Relaxed structures: P42/n Zr3Si(110) on Pnna BiTaO4(010)

1 cell of Zr3Si(110) on 3 of BiTaO4(010), with [001] along [100]; the film is strained by +3.7% and −4.3% in the plane and +0.2% along its normal. The learned potential PET-MAD placed the film on the substrate, for up to three pairs of terminations. DFT then relaxed up to 6 Å on each side of the interface, with the rest of the substrate held and the rest of the film rigid, and the same atoms of each slab alone.

The interface (24 Bi, 96 O, 16 Si, 24 Ta and 48 Zr atoms), relaxed in r2SCAN+rVV10:
208
Lattice="0 5.6338 0 -14.8889 0 0 0 0 51.84" pbc="T T F"
Bi -11.312 4.12 6.724
Bi -6.349 4.12 6.724
Bi -1.386 4.12 6.724
O -10.537 2.3 7.308
O -5.574 2.3 7.308
O -0.611 2.3 7.308
O -14.588 4.998 7.45
O -9.625 4.998 7.45
O -4.662 4.998 7.45
O -12.312 3.676 8.532
O -7.349 3.676 8.532
O -2.386 3.676 8.532
O -12.444 0.697 8.556
O -7.481 0.697 8.556
O -2.518 0.697 8.556
Ta -11.178 1.939 9.108
Ta -6.215 1.939 9.108
Ta -1.252 1.939 9.108
Ta -13.755 4.866 9.192
Ta -8.792 4.866 9.192
Ta -3.829 4.866 9.192
O -14.832 3.455 9.823
O -9.87 3.455 9.823
O -4.907 3.455 9.823
O -9.949 0.692 9.871
O -4.986 0.692 9.871
O -0.023 0.692 9.871
O -12.017 2.343 10.876
O -7.054 2.343 10.876
O -2.091 2.343 10.876
O -12.868 5.131 10.976
O -7.905 5.131 10.976
O -2.942 5.131 10.976
Bi -13.529 1.409 12.072
Bi -8.566 1.409 12.072
Bi -3.603 1.409 12.072
Bi -11.286 4.225 12.072
Bi -6.323 4.225 12.072
Bi -1.36 4.225 12.072
O -11.969 0.492 13.216
O -7.006 0.492 13.216
O -2.043 0.492 13.216
O -12.846 3.309 13.216
O -7.883 3.309 13.216
O -2.92 3.309 13.216
O -14.854 2.023 14.367
O -9.891 2.023 14.367
O -4.928 2.023 14.367
O -9.961 4.84 14.367
O -4.998 4.84 14.367
O -0.035 4.84 14.367
Ta -11.167 0.765 15.011
Ta -6.204 0.765 15.011
Ta -1.241 0.765 15.011
Ta -13.648 3.582 15.011
Ta -8.685 3.582 15.011
Ta -3.722 3.582 15.011
O -12.443 2.023 15.656
O -7.48 2.023 15.656
O -2.517 2.023 15.656
O -12.372 4.84 15.656
O -7.409 4.84 15.656
O -2.446 4.84 15.656
O -10.364 0.492 16.807
O -5.401 0.492 16.807
O -0.438 0.492 16.807
O -14.451 3.309 16.807
O -9.488 3.309 16.807
O -4.525 3.309 16.807
Bi -13.768 1.409 17.951
Bi -8.805 1.409 17.951
Bi -3.842 1.409 17.951
Bi -11.047 4.225 17.951
Bi -6.084 4.225 17.951
Bi -1.121 4.225 17.951
O -10.364 2.325 19.094
O -5.401 2.325 19.094
O -0.438 2.325 19.094
O -14.451 5.142 19.094
O -9.488 5.142 19.094
O -4.525 5.142 19.094
O -12.443 0.793 20.244
O -7.48 0.793 20.244
O -2.517 0.793 20.244
O -12.372 3.61 20.244
O -7.409 3.61 20.244
O -2.446 3.61 20.244
Ta -11.167 2.052 20.89
Ta -6.204 2.052 20.89
Ta -1.241 2.052 20.89
Ta -13.648 4.869 20.89
Ta -8.685 4.869 20.89
Ta -3.722 4.869 20.89
O -14.854 0.793 21.535
O -9.891 0.793 21.535
O -4.928 0.793 21.535
O -9.961 3.61 21.535
O -4.998 3.61 21.535
O -0.035 3.61 21.535
O -11.969 2.325 22.685
O -7.006 2.325 22.685
O -2.043 2.325 22.685
O -12.846 5.142 22.685
O -7.883 5.142 22.685
O -2.92 5.142 22.685
Bi -13.529 1.409 23.828
Bi -8.566 1.409 23.828
Bi -3.603 1.409 23.828
Bi -11.286 4.225 23.828
Bi -6.323 4.225 23.828
Bi -1.36 4.225 23.828
O -6.834 0.574 24.822
O -11.854 0.539 24.94
O -1.993 0.533 24.86
O -12.847 3.312 24.936
O -8.048 3.394 24.896
O -2.908 3.337 24.97
O -0.175 2.273 26.022
O -14.787 5.075 26.044
O -4.652 5.166 26.115
O -4.99 2.329 26.202
O -10.128 2.279 26.445
O -9.846 5.013 26.44
Ta -1.339 0.822 26.595
Ta -6.071 0.808 26.69
Ta -13.681 3.644 26.681
Ta -11.176 0.755 26.796
Ta -8.531 3.558 26.863
Ta -3.656 3.681 26.893
O -7.608 1.881 27.025
O -7.138 4.761 27.075
O -12.785 1.829 27.19
O -2.543 2.045 27.329
O -12.361 4.801 27.288
O -2.201 4.872 27.354
O -5.747 0.849 28.623
O -14.144 3.364 28.627
O -4.394 3.714 28.685
Bi -14.106 1.034 28.787
O -11.159 0.88 28.915
O -8.646 3.444 28.926
Bi -8.851 0.543 29.212
Bi -2.825 1.054 30.014
Zr -5.895 0.737 30.536
O -0.467 4.665 30.55
Zr -4.642 3.519 30.634
Zr -13.597 3.656 30.551
Zr -7.98 3.389 30.805
Zr -11.634 0.863 30.854
Zr -0.159 0.771 31.631
Zr -1.738 3.541 31.633
Zr -8.65 0.573 32.022
Zr -10.693 3.764 32.578
Zr -3.344 0.516 32.842
Si -5.827 4.827 32.901
Si -13.032 5.221 33.041
Zr -6.025 2.035 33.654
Zr -13.399 2.382 33.728
Si -1.274 1.994 33.885
Si -8.687 2.452 33.896
Zr -10.834 0.8 34.297
Zr -3.486 3.548 34.345
Zr -0.665 4.877 34.286
Zr -8.12 5.106 34.404
Zr -2.913 0.816 35.933
Zr -10.353 3.528 35.884
Zr -13.068 4.842 35.974
Zr -5.635 5.161 35.973
Si -12.505 1.965 36.383
Zr -7.743 2.02 36.417
Si -5.059 2.406 36.382
Zr -0.31 2.362 36.416
Si -8.115 4.769 37.045
Si -0.668 5.221 37.045
Zr -10.423 0.578 37.51
Zr -2.983 3.78 37.517
Zr -13.537 0.72 38.742
Zr -6.099 3.662 38.746
Zr -4.614 0.969 38.779
Zr -12.051 3.413 38.779
Zr -1.726 0.97 39.227
Zr -9.168 3.399 39.234
Zr -7.681 0.709 39.27
Zr -0.242 3.656 39.272
Zr -10.808 0.571 40.476
Zr -3.363 3.8 40.482
Si -13.129 4.772 40.986
Si -5.683 5.235 40.99
Si -8.726 1.934 41.644
Zr -13.501 2.005 41.596
Zr -6.059 2.372 41.596
Si -1.278 2.436 41.642
Zr -8.169 4.813 42.026
Zr -0.726 5.194 42.023
Zr -3.43 0.856 42.096
Zr -10.876 3.522 42.096
Zr -10.371 0.78 43.655
Zr -2.932 3.584 43.656
Zr -13.098 5.031 43.782
Zr -5.654 4.969 43.784
Si -5.098 2.058 44.156
Zr -0.353 2.097 44.233
Si -12.538 2.305 44.157
Zr -7.801 2.271 44.237
Si -0.716 4.906 44.805
Si -8.16 5.093 44.81
Zr -2.967 0.684 45.115
Zr -10.415 3.688 45.121

The strained slab of P42/n Zr3Si(110) alone (16 Si and 48 Zr atoms), relaxed in r2SCAN+rVV10:
64
Lattice="0 5.6338 0 -14.8889 0 0 0 0 28" pbc="T T F"
Zr -6.187 0.591 6.902
Zr -13.635 3.768 6.903
Zr -12.054 1.205 7.216
Zr -4.609 3.152 7.216
Zr -0.197 0.872 7.385
Zr -7.639 3.486 7.383
Zr -9.092 0.772 7.594
Zr -1.648 3.59 7.594
Zr -3.344 0.544 8.559
Zr -10.79 3.813 8.559
Si -5.695 4.717 9.118
Si -13.139 5.275 9.119
Zr -6.039 1.929 9.699
Zr -13.485 2.429 9.7
Si -1.295 1.954 9.774
Si -8.737 2.406 9.773
Zr -10.892 0.833 10.242
Zr -3.449 3.526 10.247
Zr -0.709 4.865 10.184
Zr -8.153 5.128 10.185
Zr -2.938 0.809 11.818
Zr -10.38 3.544 11.814
Zr -13.103 4.836 11.92
Zr -5.67 5.155 11.918
Si -12.54 1.959 12.328
Si -5.094 2.4 12.327
Zr -7.778 2.015 12.362
Zr -0.345 2.357 12.362
Si -8.15 4.763 12.99
Si -0.703 5.216 12.99
Zr -10.458 0.572 13.455
Zr -3.018 3.774 13.462
Zr -13.572 0.714 14.688
Zr -4.649 0.963 14.725
Zr -12.086 3.407 14.724
Zr -6.134 3.656 14.691
Zr -7.715 0.704 15.216
Zr -1.761 0.964 15.172
Zr -9.203 3.393 15.179
Zr -0.277 3.65 15.217
Zr -10.843 0.565 16.421
Zr -3.398 3.794 16.427
Si -13.164 4.766 16.931
Si -5.718 5.229 16.935
Zr -13.536 1.999 17.541
Zr -6.094 2.366 17.541
Si -8.761 1.929 17.589
Si -1.313 2.43 17.588
Zr -3.465 0.85 18.041
Zr -10.911 3.516 18.042
Zr -8.204 4.807 17.971
Zr -0.761 5.188 17.969
Zr -10.406 0.774 19.6
Zr -2.967 3.579 19.601
Zr -13.133 5.025 19.727
Zr -5.689 4.963 19.729
Si -5.133 2.053 20.101
Si -12.573 2.3 20.103
Zr -0.389 2.091 20.178
Zr -7.836 2.265 20.182
Si -0.751 4.901 20.75
Si -8.195 5.088 20.755
Zr -3.002 0.679 21.06
Zr -10.45 3.682 21.066

The interface (24 Bi, 96 O, 16 Si, 24 Ta and 48 Zr atoms), relaxed in r2SCAN+rVV10:
208
Lattice="0 5.6338 0 -14.8889 0 0 0 0 51.84" pbc="T T F"
Bi -11.312 4.12 6.773
Bi -6.349 4.12 6.773
Bi -1.386 4.12 6.773
O -10.537 2.3 7.357
O -5.574 2.3 7.357
O -0.611 2.3 7.357
O -14.588 4.998 7.498
O -9.625 4.998 7.498
O -4.662 4.998 7.498
O -12.444 0.697 8.605
O -7.481 0.697 8.605
O -2.518 0.697 8.605
O -12.312 3.676 8.581
O -7.349 3.676 8.581
O -2.386 3.676 8.581
Ta -11.178 1.939 9.157
Ta -6.215 1.939 9.157
Ta -1.252 1.939 9.157
Ta -13.755 4.866 9.241
Ta -8.792 4.866 9.241
Ta -3.829 4.866 9.241
O -9.949 0.692 9.92
O -4.986 0.692 9.92
O -0.023 0.692 9.92
O -14.832 3.455 9.872
O -9.87 3.455 9.872
O -4.907 3.455 9.872
O -12.017 2.343 10.924
O -7.054 2.343 10.924
O -2.091 2.343 10.924
O -12.868 5.131 11.025
O -7.905 5.131 11.025
O -2.942 5.131 11.025
Bi -13.529 1.409 12.121
Bi -8.566 1.409 12.121
Bi -3.603 1.409 12.121
Bi -11.286 4.225 12.121
Bi -6.323 4.225 12.121
Bi -1.36 4.225 12.121
O -11.969 0.492 13.265
O -7.006 0.492 13.265
O -2.043 0.492 13.265
O -12.846 3.309 13.265
O -7.883 3.309 13.265
O -2.92 3.309 13.265
O -14.854 2.023 14.415
O -9.891 2.023 14.415
O -4.928 2.023 14.415
O -9.961 4.84 14.415
O -4.998 4.84 14.415
O -0.035 4.84 14.415
Ta -11.167 0.765 15.06
Ta -6.204 0.765 15.06
Ta -1.241 0.765 15.06
Ta -13.648 3.582 15.06
Ta -8.685 3.582 15.06
Ta -3.722 3.582 15.06
O -12.443 2.023 15.705
O -7.48 2.023 15.705
O -2.517 2.023 15.705
O -12.372 4.84 15.705
O -7.409 4.84 15.705
O -2.446 4.84 15.705
O -10.364 0.492 16.856
O -5.401 0.492 16.856
O -0.438 0.492 16.856
O -14.451 3.309 16.856
O -9.488 3.309 16.856
O -4.525 3.309 16.856
Bi -13.768 1.409 17.999
Bi -8.805 1.409 17.999
Bi -3.842 1.409 17.999
Bi -11.047 4.225 17.999
Bi -6.084 4.225 17.999
Bi -1.121 4.225 17.999
O -10.364 2.325 19.143
O -5.401 2.325 19.143
O -0.438 2.325 19.143
O -14.451 5.142 19.143
O -9.488 5.142 19.143
O -4.525 5.142 19.143
O -12.443 0.793 20.293
O -7.48 0.793 20.293
O -2.517 0.793 20.293
O -12.372 3.61 20.293
O -7.409 3.61 20.293
O -2.446 3.61 20.293
Ta -11.167 2.052 20.938
Ta -6.204 2.052 20.938
Ta -1.241 2.052 20.938
Ta -13.648 4.869 20.938
Ta -8.685 4.869 20.938
Ta -3.722 4.869 20.938
O -14.854 0.793 21.583
O -9.891 0.793 21.583
O -4.928 0.793 21.583
O -9.961 3.61 21.583
O -4.998 3.61 21.583
O -0.035 3.61 21.583
O -11.969 2.325 22.734
O -7.006 2.325 22.734
O -2.043 2.325 22.734
O -12.846 5.142 22.734
O -7.883 5.142 22.734
O -2.92 5.142 22.734
Bi -13.529 1.409 23.877
Bi -8.566 1.409 23.877
Bi -3.603 1.409 23.877
Bi -11.286 4.225 23.877
Bi -6.323 4.225 23.877
Bi -1.36 4.225 23.877
O -1.951 0.555 24.837
O -3.069 3.389 24.946
O -11.947 0.498 25.011
O -7.972 3.365 24.973
O -6.929 0.537 25.056
O -12.737 3.288 25.078
O -0.161 2.435 25.812
O -14.6 5.198 25.823
O -10.135 2.304 26.117
O -9.861 5.082 26.347
O -4.775 5.188 26.385
Ta -1.129 0.969 26.545
O -5.145 2.34 26.487
Ta -11.087 0.823 26.732
Ta -13.742 3.742 26.725
Ta -3.763 3.624 26.826
Ta -8.626 3.538 26.852
Ta -6.215 0.77 27.044
O -2.049 4.792 27.019
O -2.523 2 27.173
O -7.728 1.896 27.316
O -12.815 1.959 27.33
O -7.269 4.735 27.372
O -12.486 4.965 27.547
O -0.366 0.54 28.317
O -14.794 3.507 28.372
O -9.514 3.453 28.599
O -10.836 1.056 28.686
O -3.552 3.841 28.722
Zr -1.598 4.439 28.934
O -5.682 0.884 28.956
Bi -13.259 0.83 29.064
Bi -8.354 5.241 29.985
Bi -2.51 1.523 30.09
Zr -9.963 2.208 30.06
Zr -5.524 0.909 30.94
Si -12.092 3.325 31.557
Si -4.697 3.969 31.7
Si -0.658 0.4 31.822
Zr -12.85 0.653 31.966
Si -8.099 1.206 32.081
Zr -14.883 3.299 32.088
Zr -7.404 3.812 32.33
Zr -10.243 5.054 32.588
Zr -2.74 2.203 32.811
Zr -2.693 5.038 33.61
Zr -10.088 2.247 33.746
Zr -12.82 3.452 34.191
Zr -5.309 3.756 34.292
Si -4.746 0.991 34.446
Si -12.149 0.578 34.52
Zr -0.017 0.856 34.459
Zr -7.434 0.637 34.583
Si -0.521 3.717 34.936
Si -7.851 3.4 35.124
Zr -2.785 2.388 35.745
Zr -10.145 4.779 35.691
Zr -13.238 4.956 36.849
Zr -11.752 2.015 36.886
Zr -5.8 2.265 36.853
Zr -4.316 5.205 36.886
Zr -8.869 2.001 37.341
Zr -1.427 5.206 37.334
Zr -14.832 2.258 37.379
Zr -7.381 4.946 37.377
Zr -3.056 2.395 38.611
Zr -10.494 4.828 38.602
Si -12.808 3.389 39.074
Si -5.363 3.84 39.078
Zr -13.165 0.615 39.702
Si -8.42 0.569 39.74
Zr -5.736 0.954 39.705
Si -0.969 1.014 39.737
Zr -7.842 3.444 40.147
Zr -0.408 3.77 40.149
Zr -10.563 2.151 40.219
Zr -3.119 5.067 40.217
Zr -2.619 2.128 41.831
Zr -10.061 5.081 41.832
Zr -5.338 3.482 41.882
Zr -12.784 3.729 41.881
Zr -0.006 0.529 42.331
Si -4.768 0.555 42.279
Si -12.21 1.02 42.279
Zr -7.455 1.048 42.333
Si -0.364 3.309 42.941
Si -7.805 3.899 42.945
Zr -10.136 2.365 43.525
Zr -2.694 4.84 43.52
Zr -4.358 2.188 44.432
Zr -11.809 5.02 44.432
Zr -13.305 2.103 44.66
Zr -5.859 5.106 44.664
Zr -1.388 1.717 44.885
Zr -8.834 5.485 44.891
Zr -7.25 2.397 45.131
Zr -14.7 4.815 45.131

The strained slab of P42/n Zr3Si(110) alone (16 Si and 48 Zr atoms), relaxed in r2SCAN+rVV10:
64
Lattice="0 5.6338 0 -14.8889 0 0 0 0 28" pbc="T T F"
Zr -10.47 2.275 6.919
Zr -3.025 4.843 6.921
Si -5.302 3.501 7.256
Si -12.748 3.617 7.256
Zr -5.689 0.68 7.813
Zr -13.134 0.805 7.812
Si -0.925 0.57 7.914
Si -8.369 0.913 7.911
Zr -0.384 3.437 8.264
Zr -7.827 3.68 8.263
Zr -3.126 2.11 8.39
Zr -10.571 5.008 8.387
Zr -10.036 2.094 9.954
Zr -12.76 3.373 10.02
Zr -5.317 3.748 10.02
Zr -2.592 5.026 9.959
Si -12.195 0.513 10.411
Si -4.752 0.975 10.412
Zr -7.43 0.546 10.482
Zr -14.874 0.936 10.483
Si -7.791 3.326 11.08
Si -0.346 3.789 11.081
Zr -2.678 2.364 11.583
Zr -10.122 4.754 11.58
Zr -11.742 1.968 12.825
Zr -5.79 2.218 12.792
Zr -13.228 4.909 12.789
Zr -4.306 5.158 12.826
Zr -8.86 1.954 13.28
Zr -14.822 2.211 13.318
Zr -7.372 4.899 13.316
Zr -1.417 5.159 13.273
Zr -10.485 4.781 14.542
Zr -3.046 2.348 14.551
Si -12.799 3.342 15.014
Si -5.354 3.793 15.017
Zr -13.155 0.568 15.642
Zr -5.726 0.906 15.645
Si -8.41 0.522 15.68
Si -0.959 0.967 15.676
Zr -7.833 3.397 16.087
Zr -0.398 3.723 16.089
Zr -10.554 2.103 16.159
Zr -3.11 5.02 16.157
Zr -2.61 2.081 17.771
Zr -5.329 3.435 17.822
Zr -12.774 3.682 17.82
Zr -10.051 5.035 17.771
Si -4.759 0.508 18.218
Si -12.2 0.973 18.218
Zr -14.885 0.482 18.271
Zr -7.445 1 18.273
Si -0.354 3.262 18.881
Si -7.796 3.852 18.885
Zr -10.126 2.318 19.465
Zr -2.684 4.793 19.459
Zr -4.348 2.141 20.372
Zr -11.799 4.973 20.372
Zr -13.295 2.055 20.6
Zr -5.849 5.059 20.604
Zr -1.379 1.67 20.825
Zr -8.825 5.438 20.831
Zr -7.241 2.35 21.07
Zr -14.69 4.768 21.071

The interface (24 Bi, 96 O, 16 Si, 24 Ta and 48 Zr atoms), relaxed in r2SCAN+rVV10:
208
Lattice="0 5.6338 0 -14.8889 0 0 0 0 51.2" pbc="T T F"
Bi -11.312 4.12 6.559
Bi -6.349 4.12 6.559
Bi -1.386 4.12 6.559
O -10.537 2.3 7.143
O -5.574 2.3 7.143
O -0.611 2.3 7.143
O -14.588 4.998 7.284
O -9.625 4.998 7.284
O -4.662 4.998 7.284
O -12.444 0.697 8.391
O -7.481 0.697 8.391
O -2.518 0.697 8.391
O -12.312 3.676 8.367
O -7.349 3.676 8.367
O -2.386 3.676 8.367
Ta -11.178 1.939 8.943
Ta -6.215 1.939 8.943
Ta -1.252 1.939 8.943
Ta -13.755 4.866 9.027
Ta -8.792 4.866 9.027
Ta -3.829 4.866 9.027
O -9.949 0.692 9.706
O -4.986 0.692 9.706
O -0.023 0.692 9.706
O -14.832 3.455 9.658
O -9.87 3.455 9.658
O -4.907 3.455 9.658
O -12.017 2.343 10.71
O -7.054 2.343 10.71
O -2.091 2.343 10.71
O -12.868 5.131 10.811
O -7.905 5.131 10.811
O -2.942 5.131 10.811
Bi -13.529 1.409 11.907
Bi -8.566 1.409 11.907
Bi -3.603 1.409 11.907
Bi -11.286 4.225 11.907
Bi -6.323 4.225 11.907
Bi -1.36 4.225 11.907
O -11.969 0.492 13.051
O -7.006 0.492 13.051
O -2.043 0.492 13.051
O -12.846 3.309 13.051
O -7.883 3.309 13.051
O -2.92 3.309 13.051
O -14.854 2.023 14.201
O -9.891 2.023 14.201
O -4.928 2.023 14.201
O -9.961 4.84 14.201
O -4.998 4.84 14.201
O -0.035 4.84 14.201
Ta -11.167 0.765 14.846
Ta -6.204 0.765 14.846
Ta -1.241 0.765 14.846
Ta -13.648 3.582 14.846
Ta -8.685 3.582 14.846
Ta -3.722 3.582 14.846
O -12.443 2.023 15.491
O -7.48 2.023 15.491
O -2.517 2.023 15.491
O -12.372 4.84 15.491
O -7.409 4.84 15.491
O -2.446 4.84 15.491
O -10.364 0.492 16.642
O -5.401 0.492 16.642
O -0.438 0.492 16.642
O -14.451 3.309 16.642
O -9.488 3.309 16.642
O -4.525 3.309 16.642
Bi -13.768 1.409 17.785
Bi -8.805 1.409 17.785
Bi -3.842 1.409 17.785
Bi -11.047 4.225 17.785
Bi -6.084 4.225 17.785
Bi -1.121 4.225 17.785
O -10.364 2.325 18.929
O -5.401 2.325 18.929
O -0.438 2.325 18.929
O -14.451 5.142 18.929
O -9.488 5.142 18.929
O -4.525 5.142 18.929
O -12.443 0.793 20.079
O -7.48 0.793 20.079
O -2.517 0.793 20.079
O -12.372 3.61 20.079
O -7.409 3.61 20.079
O -2.446 3.61 20.079
Ta -11.167 2.052 20.724
Ta -6.204 2.052 20.724
Ta -1.241 2.052 20.724
Ta -13.648 4.869 20.724
Ta -8.685 4.869 20.724
Ta -3.722 4.869 20.724
O -14.854 0.793 21.369
O -9.891 0.793 21.369
O -4.928 0.793 21.369
O -9.961 3.61 21.369
O -4.998 3.61 21.369
O -0.035 3.61 21.369
O -11.969 2.325 22.52
O -7.006 2.325 22.52
O -2.043 2.325 22.52
O -12.846 5.142 22.52
O -7.883 5.142 22.52
O -2.92 5.142 22.52
Bi -13.529 1.409 23.663
Bi -8.566 1.409 23.663
Bi -3.603 1.409 23.663
Bi -11.286 4.225 23.663
Bi -6.323 4.225 23.663
Bi -1.36 4.225 23.663
O -11.87 0.559 24.67
O -1.901 0.566 24.727
O -12.971 3.407 24.714
O -3.083 3.39 24.724
O -6.941 0.519 24.783
O -7.853 3.31 24.802
O -10.144 2.389 25.686
O -9.709 5.17 25.91
O -14.647 5.219 26.012
O -5.258 2.365 26.083
O -0.188 2.388 26.153
O -4.882 5.118 26.301
Ta -11.16 0.808 26.493
Ta -8.818 3.515 26.518
Ta -6.233 0.831 26.58
Ta -1.134 0.8 26.597
Ta -3.653 3.529 26.644
Ta -13.587 3.672 26.659
O -2.778 1.829 26.904
O -12.542 2.041 26.932
O -2.25 4.726 26.957
O -12.125 4.868 27.033
O -7.896 1.817 27.142
O -7.396 4.78 27.179
O -10.356 1.23 28.28
O -9.595 3.746 28.351
O -14.105 3.75 28.518
O -1.015 0.748 28.638
O -5.947 1.004 28.611
O -3.999 3.43 28.639
Bi -8.522 0.18 28.776
Bi -3.6 0.413 28.807
Bi -13.056 1.218 29.5
Zr -10.399 2.768 29.956
Zr -13.482 4.077 30.384
Zr -6.058 1.567 30.578
Zr -3.408 3.209 30.562
Zr -1.095 0.56 30.667
Si -11.262 0.029 31.165
Si -3.775 0.261 31.484
Zr -8.61 0.12 31.614
Si -0.857 3.301 31.745
Si -8.262 2.901 31.827
Zr -13.432 1.611 32.43
Zr -5.887 4.38 32.37
Zr -10.364 1.761 33.469
Zr -2.816 4.457 33.565
Zr -11.767 4.581 33.603
Zr -4.41 1.617 33.689
Zr -1.313 1.705 33.995
Zr -14.658 4.6 34.004
Zr -7.253 1.519 34.063
Zr -8.648 4.387 34.185
Zr -13.063 1.912 35.277
Zr -5.57 4.31 35.321
Si -3.258 2.862 35.79
Si -10.702 3.313 35.786
Si -7.653 0.054 36.449
Zr -2.886 0.115 36.417
Zr -10.346 0.453 36.414
Si -0.202 0.499 36.452
Zr -5.502 1.635 36.929
Zr -8.214 2.932 36.861
Zr -0.78 3.258 36.859
Zr -12.947 4.551 36.931
Zr -13.448 1.641 38.516
Zr -6.008 4.556 38.514
Zr -10.73 2.938 38.584
Zr -3.297 3.257 38.585
Si -11.306 0.06 38.993
Zr -1.166 0.103 39.027
Zr -8.622 0.445 39.028
Si -3.861 0.501 38.994
Si -0.808 2.878 39.656
Si -8.25 3.33 39.656
Zr -5.943 1.875 40.106
Zr -13.386 4.322 40.11
Zr -11.768 1.484 41.434
Zr -2.809 1.752 41.364
Zr -10.256 4.442 41.363
Zr -4.326 4.714 41.437
Zr -14.6 1.58 41.84
Zr -7.153 4.603 41.845
Zr -8.688 1.752 41.89
Zr -1.243 4.444 41.892
Zr -5.621 1.831 43.106
Zr -13.065 4.367 43.111
Si -10.717 2.904 43.598
Si -3.273 3.288 43.597
Zr -10.376 0.136 44.066
Zr -2.94 0.421 44.071
Si -0.254 0.167 44.262
Si -7.692 0.391 44.261
Zr -0.75 2.997 44.488
Zr -8.193 3.194 44.489
Zr -12.881 1.619 44.618
Zr -5.437 4.566 44.623

The strained slab of P42/n Zr3Si(110) alone (16 Si and 48 Zr atoms), relaxed in r2SCAN+rVV10:
64
Lattice="0 5.6338 0 -14.8889 0 0 0 0 26.88" pbc="T T F"
Zr -6.051 1.549 6.591
Zr -13.496 4.55 6.589
Zr -3.286 2.887 6.686
Zr -10.731 3.213 6.684
Si -3.794 0.073 6.882
Si -11.239 0.392 6.88
Zr -8.558 0.106 7.038
Zr -1.113 0.359 7.042
Si -8.208 2.872 7.57
Si -0.763 3.228 7.572
Zr -13.258 1.875 8.06
Zr -5.814 4.223 8.061
Zr -4.306 1.501 9.326
Zr -10.201 1.68 9.257
Zr -2.756 4.419 9.261
Zr -11.751 4.599 9.327
Zr -7.127 1.476 9.746
Zr -14.571 4.624 9.748
Zr -1.214 1.698 9.806
Zr -8.661 4.402 9.805
Zr -12.975 1.832 11.034
Zr -5.528 4.269 11.036
Si -3.211 2.818 11.507
Si -10.655 3.268 11.503
Zr -2.839 0.07 12.134
Zr -10.299 0.409 12.131
Si -7.606 0.01 12.166
Si -0.155 0.455 12.169
Zr -5.455 1.591 12.646
Zr -8.167 2.888 12.578
Zr -0.733 3.213 12.576
Zr -12.9 4.507 12.648
Zr -13.401 1.597 14.233
Zr -5.962 4.511 14.231
Zr -10.683 2.894 14.301
Zr -3.25 3.213 14.303
Si -11.259 0.016 14.71
Zr -1.119 0.059 14.745
Zr -8.575 0.401 14.745
Si -3.813 0.457 14.711
Si -0.761 2.834 15.373
Si -8.203 3.286 15.373
Zr -5.896 1.83 15.823
Zr -13.339 4.278 15.828
Zr -2.762 1.708 17.081
Zr -10.209 4.398 17.08
Zr -11.721 1.44 17.151
Zr -4.279 4.67 17.154
Zr -14.553 1.536 17.557
Zr -8.641 1.708 17.607
Zr -1.196 4.4 17.609
Zr -7.106 4.559 17.562
Zr -5.574 1.787 18.823
Zr -13.018 4.323 18.828
Si -10.67 2.86 19.315
Si -3.226 3.244 19.314
Zr -10.329 0.092 19.783
Zr -2.893 0.377 19.788
Si -0.207 0.123 19.979
Si -7.645 0.347 19.978
Zr -0.703 2.953 20.205
Zr -8.146 3.15 20.206
Zr -12.834 1.575 20.335
Zr -5.39 4.522 20.34
